Relaxed crystal structures

GeSe3S (Pmmn), relaxed in r2SCAN+rVV10:
{"group": "Pmmn", "origin": 2, "cell": {"a": 3.618, "b": 3.745, "c": 18}, "sites": [["Ge", "2a", 0.25, 0.25, 0.1549], ["Se", "2a", 0.25, 0.25, 0.5506], ["Se", "2b", 0.25, 0.75, 0.0722], ["Se", "2b", 0.25, 0.75, 0.3619], ["S", "2b", 0.25, 0.75, 0.7678]]}

GeSe3S (P21), relaxed in r2SCAN+rVV10:
{"group": "P2_1", "cell": {"a": 5.56, "b": 5.391, "c": 9.343, "beta": 98.17}, "sites": [["Ge", "2a", 0.0303, 0.5, 0.1316], ["S", "2a", 0.235, 0.2599, -0.0049], ["Se", "2a", 0.7936, 0.2501, 0.2679], ["Se", "2a", 0.3289, 0.7759, 0.2453], ["Se", "2a", 0.6145, 0.5461, 0.4034]]}

GeSe3S (P1), relaxed in r2SCAN+rVV10:
{"group": "P1", "cell": {"a": 5.053, "b": 5.17, "c": 4.953, "alpha": 90.22, "beta": 89.72, "gamma": 89.4}, "sites": [["Ge", "1a", 0, 0, 0], ["S", "1a", 0.348, 0.1639, 0.2311], ["Se", "1a", 0.6298, 0.8371, 0.2611], ["Se", "1a", 0.1753, 0.6405, 0.7423], ["Se", "1a", 0.8192, 0.3575, 0.7497]]}

GeSe4 (P-4), relaxed in r2SCAN+rVV10:
{"group": "P-4", "cell": {"a": 5.185, "c": 4.99}, "sites": [["Ge", "1a", 0, 0, 0], ["Se", "4h", 0.1747, 0.3578, 0.2506]]}

GeSe3S (P1), relaxed in r2SCAN+rVV10:
{"group": "P1", "cell": {"a": 15.904, "b": 4.847, "c": 10.672, "alpha": 82.62, "beta": 90.64, "gamma": 91.58}, "sites": [["Ge", "1a", 0, 0, 0], ["Ge", "1a", 0.3332, 0.0126, -0.0349], ["Ge", "1a", 0.6667, 0.0153, -0.0137], ["Ge", "1a", 0.1675, 0.5012, -0.0161], ["Ge", "1a", 0.4995, 0.517, -0.0303], ["Ge", "1a", 0.833, 0.5042, 0.0042], ["S", "1a", 0.0902, 0.2128, 0.124], ["S", "1a", 0.4162, 0.225, 0.0976], ["S", "1a", 0.7448, 0.2189, 0.1287], ["S", "1a", 0.2571, 0.7209, 0.1059], ["S", "1a", 0.5796, 0.7254, 0.1093], ["S", "1a", 0.9185, 0.7154, 0.1364], ["Se", "1a", 0.0796, 0.7966, 0.8497], ["Se", "1a", 0.4171, 0.8052, 0.8214], ["Se", "1a", 0.7547, 0.7978, 0.8529], ["Se", "1a", 0.2443, 0.3035, 0.8295], ["Se", "1a", 0.5877, 0.3047, 0.8346], ["Se", "1a", 0.9155, 0.2962, 0.861], ["Se", "1a", 0.0409, 0.1007, 0.4434], ["Se", "1a", 1.0498, 0.3755, 0.6091], ["Se", "1a", 0.9534, 0.7311, 0.537], ["Se", "1a", 0.2734, 0.1034, 0.3467], ["Se", "1a", 0.3049, 0.3801, 0.5066], ["Se", "1a", 0.2017, 0.7273, 0.4693], ["Se", "1a", 0.5537, 0.1399, 0.3464], ["Se", "1a", 0.538, 0.4122, 0.5105], ["Se", "1a", 0.454, 0.7753, 0.4136], ["Se", "1a", 0.8069, 0.1404, 0.4529], ["Se", "1a", 0.7697, 0.4115, 0.6098], ["Se", "1a", 0.7013, 0.7825, 0.4844]]}

GeSe3S (P1), relaxed in r2SCAN+rVV10:
{"group": "P1", "cell": {"a": 7.86, "b": 6.373, "c": 42.14, "alpha": 88.7, "beta": 89.04, "gamma": 89.33}, "sites": [["Ge", "1a", 0, 0, 0], ["Ge", "1a", 0.2394, 0.4962, -0.0001], ["Ge", "1a", 0.4878, 0.3934, 0.07], ["Ge", "1a", 0.7528, 0.8901, 0.0705], ["Ge", "1a", 0.9854, 0.79, 0.1419], ["Ge", "1a", 0.243, 0.2883, 0.1421], ["Ge", "1a", 0.4806, 0.1914, 0.2135], ["Ge", "1a", 0.7383, 0.6899, 0.2134], ["Ge", "1a", 0.9748, 0.5911, 0.2849], ["Ge", "1a", 0.2325, 0.0897, 0.2849], ["Ge", "1a", 0.4673, 0.9907, 0.3567], ["Ge", "1a", 0.725, 0.49, 0.356], ["Ge", "1a", 0.968, 0.392, 0.4263], ["Ge", "1a", 0.2265, 0.8899, 0.4295], ["Ge", "1a", 0.4705, 0.7969, 0.5006], ["Ge", "1a", 0.7201, 0.2746, 0.4974], ["S", "1a", 0.2345, 0.1668, 0.9821], ["S", "1a", 0.0053, 0.6664, 0.9831], ["S", "1a", 0.997, 0.0293, 0.0527], ["S", "1a", 0.242, 0.53, 0.053], ["S", "1a", 0.4848, 0.4263, 0.1227], ["S", "1a", 0.7462, 0.9359, 0.1228], ["S", "1a", 0.9788, 0.8331, 0.1943], ["S", "1a", 0.2415, 0.3355, 0.1944], ["S", "1a", 0.4736, 0.2321, 0.266], ["S", "1a", 0.7357, 0.7357, 0.2658], ["S", "1a", 0.9669, 0.6319, 0.3373], ["S", "1a", 0.2291, 0.1356, 0.3373], ["S", "1a", 0.4653, 0.0319, 0.4092], ["S", "1a", 0.7266, 0.5358, 0.4083], ["S", "1a", 0.956, 0.4308, 0.4784], ["S", "1a", 0.2245, 0.9334, 0.4824], ["Se", "1a", 0.7493, 0.5403, 0.0527], ["Se", "1a", 0.5025, 0.0476, 0.0498], ["Se", "1a", 0.2441, 0.9395, 0.1237], ["Se", "1a", 0.9868, 0.441, 0.1239], ["Se", "1a", 0.738, 0.3413, 0.195], ["Se", "1a", 0.4835, 0.8438, 0.1949], ["Se", "1a", 0.2322, 0.7414, 0.2663], ["Se", "1a", 0.9777, 0.2434, 0.2663], ["Se", "1a", 0.7262, 0.1397, 0.3384], ["Se", "1a", 0.4712, 0.6447, 0.3373], ["Se", "1a", 0.228, 0.544, 0.4098], ["Se", "1a", 0.9753, 0.0417, 0.4087], ["Se", "1a", 0.7188, 0.9357, 0.4761], ["Se", "1a", 0.4537, 0.4383, 0.4865], ["Se", "1a", 0.7423, 0.1126, 0.9757], ["Se", "1a", 0.4815, 0.6924, 0.984], ["Se", "1a", 0.7883, 0.2597, 0.5519], ["Se", "1a", 0.9248, 0.5976, 0.5493], ["Se", "1a", 0.9897, 0.6205, 0.6027], ["Se", "1a", 0.7573, 0.8085, 0.626], ["Se", "1a", 0.8809, 0.146, 0.6258], ["Se", "1a", 0.9804, 0.1902, 0.6776], ["Se", "1a", 0.7523, 0.3834, 0.7012], ["Se", "1a", 0.8719, 0.7253, 0.7004], ["Se", "1a", 0.9751, 0.7664, 0.7526], ["Se", "1a", 0.7493, 0.957, 0.7773], ["Se", "1a", 0.8649, 0.3019, 0.7766], ["Se", "1a", 0.9753, 0.3406, 0.8283], ["Se", "1a", 0.7519, 0.5258, 0.8549], ["Se", "1a", 0.8602, 0.8721, 0.8532], ["Se", "1a", 0.999, 0.91, 0.9023], ["Se", "1a", 0.8565, 0.1989, 0.925], ["Se", "1a", 0.5017, 0.8543, 0.5565], ["Se", "1a", 0.2545, 0.0266, 0.5769], ["Se", "1a", 0.3385, 0.3778, 0.579], ["Se", "1a", 0.472, 0.4067, 0.6292], ["Se", "1a", 0.2657, 0.5791, 0.6615], ["Se", "1a", 0.3599, 0.9341, 0.6596], ["Se", "1a", 0.4765, 0.98, 0.7106], ["Se", "1a", 0.2585, 0.1627, 0.739], ["Se", "1a", 0.3666, 0.5116, 0.7385], ["Se", "1a", 0.4719, 0.5547, 0.7906], ["Se", "1a", 0.25, 0.7439, 0.8166], ["Se", "1a", 0.3653, 0.0893, 0.8147], ["Se", "1a", 0.4701, 0.1337, 0.8664], ["Se", "1a", 0.2555, 0.3271, 0.893], ["Se", "1a", 0.3891, 0.6576, 0.8945], ["Se", "1a", 0.587, 0.5914, 0.9347]]}

GeSe3S (P-1), relaxed in r2SCAN+rVV10:
{"group": "P-1", "cell": {"a": 4.802, "b": 5.803, "c": 10.108, "alpha": 99.13, "beta": 100.65, "gamma": 88.73}, "sites": [["Ge", "2i", 0.0614, 0.0812, 0.1497], ["S", "2i", 0.2383, 0.7865, 0.0193], ["Se", "2i", 0.3731, 0.3993, 0.2489], ["Se", "2i", 0.8561, 0.9052, 0.3066], ["Se", "2i", 0.6709, 0.2401, 0.4243]]}

GeSe3S (Ama2), relaxed in r2SCAN+rVV10:
{"group": "Ama2", "cell": {"a": 7.094, "b": 10.636, "c": 7.338}, "sites": [["Ge", "4a", 0, 0, 0], ["Se", "4b", 0.25, 0.1273, 0.3593], ["Se", "8c", 0.0089, 0.3149, 0.6805], ["S", "4b", 0.25, 0.4957, 0.3087]]}

GeSe3S (P31), relaxed in r2SCAN+rVV10:
{"group": "P3_1", "cell": {"a": 7.37, "c": 8.988}, "sites": [["Ge", "3a", 0.8822, 0.8212, 0], ["S", "3a", 0.8552, 0.8441, 0.2466], ["Se", "3a", 0.1163, 0.699, 0.9406], ["Se", "3a", 0.4108, 0.0158, 1.0082], ["Se", "3a", 0.4421, -0.0195, 0.2654]]}

GeSe3S (Pbcm), relaxed in r2SCAN+rVV10:
{"group": "Pbcm", "cell": {"a": 7.374, "b": 10.853, "c": 7.092}, "sites": [["Ge", "4c", 0.0518, 0.25, 0], ["S", "4d", 0.8617, 0.246, 0.25], ["Se", "8e", 0.2324, 0.4309, 0.99], ["Se", "4d", 0.4097, 0.3773, 0.25]]}

GeSe3S (P1), no spin, relaxed in r2SCAN+rVV10:
{"group": "P1", "cell": {"a": 7.855, "b": 6.323, "c": 42.667, "alpha": 90.47, "beta": 87.87, "gamma": 89.26}, "sites": [["Ge", "1a", 0, 0, 0], ["Ge", "1a", 0.2427, 0.4952, -0.0003], ["Ge", "1a", 0.4872, 0.4179, 0.0686], ["Ge", "1a", 0.7363, 0.9164, 0.0691], ["Ge", "1a", 0.9753, 0.8483, 0.1386], ["Ge", "1a", 0.2207, 0.3464, 0.1385], ["Ge", "1a", 0.4633, 0.2813, 0.2082], ["Ge", "1a", 0.7064, 0.7793, 0.2081], ["Ge", "1a", 0.9436, 0.6927, 0.2775], ["Ge", "1a", 0.1999, 0.1909, 0.2775], ["Ge", "1a", 0.4312, 1.098, 0.3516], ["Ge", "1a", 0.6797, 0.597, 0.3508], ["Ge", "1a", 0.9244, 0.5025, 0.4231], ["Ge", "1a", 0.1763, 1.0016, 0.4269], ["Ge", "1a", 0.4174, 0.9178, 0.5004], ["Ge", "1a", 0.6632, 0.3953, 0.4969], ["S", "1a", 0.2389, 0.1583, 0.9828], ["S", "1a", 0.0125, 0.6633, 0.9824], ["S", "1a", 0.988, 0.0369, 0.0522], ["S", "1a", 0.2404, 0.5418, 0.052], ["S", "1a", 0.4709, 0.4671, 0.1204], ["S", "1a", 0.7309, 0.9735, 0.1207], ["S", "1a", 0.9557, 0.9045, 0.1903], ["S", "1a", 0.2196, 0.4075, 0.1901], ["S", "1a", 0.446, 0.3307, 0.2599], ["S", "1a", 0.7026, 0.834, 0.2598], ["Se", "1a", 0.9361, 0.7526, 0.3323], ["Se", "1a", 0.1822, 0.2556, 0.3322], ["Se", "1a", 0.4312, 0.154, 0.4067], ["Se", "1a", 0.6712, 0.6589, 0.4057], ["Se", "1a", 0.9152, 0.5595, 0.4777], ["Se", "1a", 0.158, 1.0622, 0.4824], ["S", "1a", 0.7274, 0.5784, 0.0524], ["S", "1a", 0.5063, 0.0811, 0.051], ["S", "1a", 0.2155, 1.0075, 0.1223], ["S", "1a", 0.9865, 0.5101, 0.1223], ["S", "1a", 0.7008, 0.4426, 0.191], ["S", "1a", 0.4753, 0.945, 0.1909], ["Se", "1a", 0.2047, 0.8371, 0.2591], ["Se", "1a", 0.9455, 0.3395, 0.2591], ["Se", "1a", 0.6927, 0.2421, 0.3332], ["Se", "1a", 0.4277, 0.7476, 0.3322], ["Se", "1a", 0.1875, 0.6507, 0.407], ["Se", "1a", 0.9274, 0.147, 0.4057], ["Se", "1a", 0.6664, 1.0518, 0.4752], ["Se", "1a", 0.3971, 0.5556, 0.4862], ["Se", "1a", 0.7441, 0.1234, 0.9778], ["Se", "1a", 0.4984, 0.6592, 0.9833], ["Se", "1a", 0.7211, 0.3886, 0.551], ["Se", "1a", 0.8579, 0.7294, 0.5486], ["Se", "1a", 0.9202, 0.7603, 0.6015], ["Se", "1a", 0.6841, 0.9511, 0.6247], ["Se", "1a", 0.807, 0.2916, 0.6244], ["Se", "1a", 0.898, 0.3467, 0.6758], ["Se", "1a", 0.6649, 0.5434, 0.6988], ["Se", "1a", 0.7859, 0.887, 0.6984], ["Se", "1a", 0.8785, 0.9374, 0.7503], ["Se", "1a", 0.6472, 1.1316, 0.7744], ["Se", "1a", 0.7629, 0.4777, 0.7734], ["Se", "1a", 0.8681, 0.5224, 0.8244], ["Se", "1a", 0.6406, 0.6986, 0.8527], ["Se", "1a", 0.7413, 1.0496, 0.8526], ["Se", "1a", 0.9393, 1.0442, 0.8932], ["Se", "1a", 0.8734, 0.2849, 0.9338], ["Se", "1a", 0.4456, 0.9859, 0.5556], ["Se", "1a", 0.1916, 0.1597, 0.5751], ["Se", "1a", 0.2716, 0.515, 0.5776], ["Se", "1a", 0.3968, 0.5527, 0.6275], ["Se", "1a", 0.1859, 0.73, 0.6596], ["Se", "1a", 0.2808, 1.0872, 0.6581], ["Se", "1a", 0.3897, 1.1421, 0.7087], ["Se", "1a", 0.167, 0.3293, 0.7369], ["Se", "1a", 0.2748, 0.681, 0.7365], ["Se", "1a", 0.3709, 0.7346, 0.7882], ["Se", "1a", 0.1461, 0.9297, 0.8138], ["Se", "1a", 0.2636, 0.2754, 0.8123], ["Se", "1a", 0.3473, 0.3177, 0.8647], ["Se", "1a", 0.143, 0.5508, 0.8885], ["Se", "1a", 0.3277, 0.8255, 0.9033], ["Se", "1a", 0.5312, 0.6185, 0.9288]]}

GeSe3S (Ama2), relaxed in r2SCAN:
{"group": "Ama2", "cell": {"a": 7.135, "b": 11.141, "c": 7.541}, "sites": [["Ge", "4a", 0, 0, 0], ["Se", "4b", 0.25, 0.1272, 0.3487], ["Se", "8c", 0.0081, 0.3221, 0.6736], ["S", "4b", 0.25, 0.4948, 0.3148]]}

GeSe3S (Pna21), relaxed in r2SCAN+rVV10:
{"group": "Pna2_1", "cell": {"a": 7.547, "b": 14.052, "c": 5.183}, "sites": [["Ge", "4a", 0.057, 0.0817, 0], ["Se", "4a", 0.0131, 0.3392, 0.0587], ["Se", "4a", 0.062, 0.8001, 0.7837], ["Se", "4a", 0.2047, 0.6361, 0.2437], ["S", "4a", 0.1638, 0.9593, 0.2293]]}
